Relaxed surfaces of HfW2K2BaO9 (P3m1)

Miller indices refer to the conventional cell with roughly a = 5.7 Å, c = 7.0 Å. A slab's termination, or an adsorbate's site, needn't be the most stable one. Unless it was free, the lattice is the bulk crystal's, which may come from another functional.

A (01-11) slab (3 Ba, 3 Hf, 6 K, 27 O and 6 W atoms), relaxed in r2SCAN with the first 15 atoms held:
45
Lattice="5.6822 0 0 -2.8411 8.5164 0 0 0 25.9496" pbc="T T F"
O 1.365 1.366 11.946
O 4.318 1.366 11.946
O -1.376 4.327 11.931
O 1.376 4.327 11.931
W 0 5.722 11.916
Hf 2.841 2.817 11.964
O -1.425 7.098 11.95
O 1.425 7.098 11.95
W 2.841 8.499 11.96
K 2.841 0.024 13.941
O 0 5.704 13.876
K 0 2.83 13.964
O 2.841 2.844 14.033
Ba 2.841 5.676 13.959
O -2.841 8.515 13.952
O 1.466 1.513 7.842
O 4.217 1.513 7.842
O 1.424 4.254 7.926
O 4.258 4.254 7.926
O -1.372 7.026 7.853
O 1.372 7.026 7.853
W 2.841 2.876 7.997
W 0 5.691 8.044
Hf 2.841 8.486 7.985
Ba 0 2.849 9.917
O 2.841 2.863 9.864
O 0 5.669 9.921
K 2.841 5.703 9.911
K 0 8.499 9.906
O 2.841 8.514 9.937
O 1.426 1.413 15.926
O 4.256 1.413 15.926
O -1.467 7.186 15.942
O 1.467 7.186 15.942
W 0 0.05 15.962
W 2.841 2.818 16.009
O 1.485 4.2 15.986
O 4.197 4.2 15.986
Hf 0 5.658 16.054
O 0 0.09 17.825
O 2.841 2.684 17.849
K 0 2.916 17.999
K 2.841 5.633 18.031
O 0 5.838 18.008
Ba 0 8.451 17.95

A (01-11) slab (3 Ba, 3 Hf, 6 K, 27 O and 6 W atoms), relaxed in r2SCAN with the first 15 atoms held:
45
Lattice="5.6822 0 0 -2.8411 8.5164 0 0 0 25.9361" pbc="T T F"
O 0 5.704 11.916
K 2.841 0.024 11.981
K 0 2.83 12.004
Ba 2.841 5.676 11.999
O -2.841 8.515 11.992
O 2.841 2.844 12.073
W 0 0.049 13.973
O 1.425 1.426 14.007
O 4.257 1.426 14.007
W 2.841 2.826 14.016
O 1.477 4.21 14.002
O 4.206 4.21 14.002
Hf 0 5.66 14.02
O -1.465 7.17 13.987
O 1.465 7.17 13.987
O 2.841 2.833 7.947
K 2.841 5.688 7.936
K 2.841 0.001 7.956
Ba 0 2.851 8.001
O 0 5.71 8.088
O 2.841 8.496 8.113
Hf 2.841 2.822 9.938
W 0 5.73 9.927
W 2.841 8.509 9.947
O 1.346 1.378 9.978
O 4.336 1.378 9.978
O -1.364 4.328 9.973
O 1.364 4.328 9.973
O -1.424 7.107 10.017
O 1.424 7.107 10.017
O 0 0.026 16.014
Ba 2.841 0.019 16.049
K 0 2.862 16.025
O 2.841 2.868 16.019
K 2.841 5.678 16.044
O 0 5.67 16.094
W 2.841 2.897 17.893
W 0 5.639 17.948
Hf 0 0.023 17.979
O -1.412 4.278 18.034
O 1.412 4.278 18.034
O 1.478 1.494 18.057
O 4.204 1.494 18.057
O -1.355 7.038 18.108
O 1.355 7.038 18.108

A (01-12) slab (4 Ba, 4 Hf, 8 K, 36 O and 8 W atoms), relaxed in r2SCAN with the first 22 atoms held:
60
Lattice="5.6822 0 0 0 12.0489 0 0 0 27.1551" pbc="T T F"
O 1.376 5.413 11.644
O 4.306 5.413 11.644
K 0 10.056 12.135
Hf 2.841 4.001 12.178
O 2.841 10.036 12.153
O 1.365 2.627 12.645
O 4.318 2.627 12.645
O 0 7.361 13.019
W 0 1.328 13.12
Ba 2.841 7.362 13.107
O 1.416 0.004 13.578
O 4.267 0.004 13.578
W 2.841 10.744 14.004
K 0 4.68 14.06
O 2.841 4.716 14.121
O 1.465 9.433 14.483
O 4.217 9.433 14.483
O 0 2.007 14.992
K 2.841 2.027 14.974
Hf 0 8.02 15.017
O 1.477 6.647 15.484
O 4.206 6.647 15.484
O 2.843 3.663 7.243
K 0 8.567 8.308
W 2.84 2.405 8.443
O 1.337 1.379 8.584
O 4.34 1.376 8.588
O 2.841 8.603 8.551
K 2.841 6.024 9.076
O 0 6.082 9.418
Hf 0 11.972 9.448
O 1.451 10.666 9.733
O 4.234 10.665 9.734
O 2.84 3.288 10.091
W 2.841 9.331 10.186
Ba -0.001 3.455 10.318
O 1.406 8.068 10.767
O 4.276 8.067 10.767
W 0 6.767 11.124
O 0.001 0.73 11.183
K 2.842 0.557 11.318
Ba 0.001 11.478 15.804
W 2.841 5.321 15.974
O 2.842 11.347 15.962
O 1.439 3.986 16.382
O 4.241 3.985 16.382
W 0 2.743 16.884
K 2.839 8.573 16.922
O 5.68 8.773 17.055
O 1.417 1.383 17.433
O 4.27 1.379 17.434
Hf 2.841 0.025 17.74
O 2.841 5.847 17.771
K 0.001 6.066 17.964
O 5.682 3.446 18.609
O 1.461 10.677 18.571
O 4.204 10.668 18.588
Ba 2.842 3.477 18.708
W 5.677 9.595 18.718
O 0.005 8.317 19.901

A (02-21) slab (5 Ba, 5 Hf, 10 K, 45 O and 10 W atoms), relaxed in r2SCAN with the first 29 atoms held:
75
Lattice="5.6822 0 0 -2.8411 14.7467 0 0 0 27.3972" pbc="T T F"
O 1.425 5.735 11.785
O 4.257 5.735 11.785
K 0 13.132 11.773
O 2.841 13.105 11.777
W 2.841 7.08 12.176
O -1.477 8.415 12.539
O 1.477 8.415 12.539
K 0 1.079 12.56
O 2.841 1.074 12.63
Hf 0 9.806 12.951
Ba 2.841 3.819 13.33
O 0 3.869 13.258
O -1.465 11.268 13.33
O 1.465 11.268 13.33
W 2.841 12.614 13.697
K 0 6.58 14.093
O 2.841 6.553 14.096
O -1.416 13.929 14.104
O 1.416 13.929 14.104
W 2.841 0.527 14.495
O 1.477 1.862 14.858
O 4.206 1.862 14.858
O 0 9.268 14.95
K 2.841 9.274 14.879
Hf 0 3.253 15.27
O 1.465 4.715 15.65
O 4.217 4.715 15.65
Ba 0 12.014 15.649
O 2.841 12.063 15.578
O 2.813 6.966 7.328
K -0.002 14.295 7.83
O 2.841 14.254 8.021
Hf 2.85 8.441 8.398
O -1.289 9.728 8.52
Ba -0.003 2.236 8.636
O 2.841 2.153 8.643
O 1.312 9.708 8.578
K 2.837 4.96 9.077
W 0 10.97 9.191
O -1.401 12.305 9.428
O 1.391 12.303 9.416
O -0.001 4.868 9.56
W 2.844 13.691 9.745
O 1.353 0.22 10.217
O 4.33 0.221 10.217
K 0.01 7.525 10.153
O 2.853 7.684 10.252
Hf 2.841 1.642 10.548
O -0.007 10.43 10.947
O 1.359 3.061 11.017
O 4.322 3.062 11.018
Ba 2.839 10.464 11.065
W -0.001 4.416 11.324
W 2.841 6.081 16.048
K 2.841 14.742 16.305
O 2.841 0.028 16.417
O -1.423 7.394 16.386
O 1.423 7.393 16.385
W 0 8.717 16.866
K 2.841 2.766 17.175
O -1.396 10.076 17.246
O 1.397 10.076 17.245
O 0 2.676 17.301
Hf 2.841 11.497 17.458
O 2.842 5.578 17.848
O -1.39 12.894 18.011
O 1.391 12.893 18.012
Ba -0.001 5.461 18.068
W 0 14.16 18.232
O 0.001 8.03 18.569
K 2.841 8.161 18.749
O 1.508 0.824 18.814
O 4.175 0.822 18.817
W 0 1.86 18.996
O 0.003 3.302 20.008

A (10-10) slab (3 Ba, 3 Hf, 6 K, 27 O and 6 W atoms), relaxed in r2SCAN with the first 17 atoms held:
45
Lattice="5.6822 0 0 0 6.9507 0 0 0 30.5629" pbc="T T F"
O 1.376 1.219 12.821
O 4.306 1.219 12.821
W 0 2.366 13.616
K 0 5.773 13.616
O 2.841 5.744 13.68
O 1.425 3.469 14.439
O 4.257 3.469 14.439
O 0 1.219 15.205
Ba 2.841 1.148 15.256
W 2.841 4.607 15.256
O 1.477 5.744 16.044
O 4.206 5.744 16.044
K 0 3.496 16.896
O 2.841 3.469 16.891
Hf 0 6.918 16.896
O 1.465 1.219 17.742
O 4.217 1.219 17.742
O 2.841 1.802 7.292
K 2.841 5.933 8.303
O 0 5.796 8.825
W 2.841 2.466 8.9
O 1.41 3.508 9.451
O 4.271 3.508 9.452
O 2.841 1.103 10.178
W 0 4.705 10.282
Ba 0 1.13 10.399
O 1.371 5.76 11.156
O 4.311 5.761 11.156
O 0 3.458 11.928
Hf 2.841 6.874 12.037
K 2.841 3.528 12.066
W 2.841 2.421 18.489
K 2.841 5.766 18.49
O 0 5.776 18.633
O 1.416 3.494 19.302
O 4.267 3.494 19.302
Ba 0 1.158 20.137
O 2.841 1.283 20.175
W 0 4.529 20.229
O 1.313 5.709 21.053
O 4.369 5.708 21.053
O 0 3.348 21.586
Hf 2.841 6.832 21.586
K 2.844 3.292 22.566
O 2.842 0.816 23.161
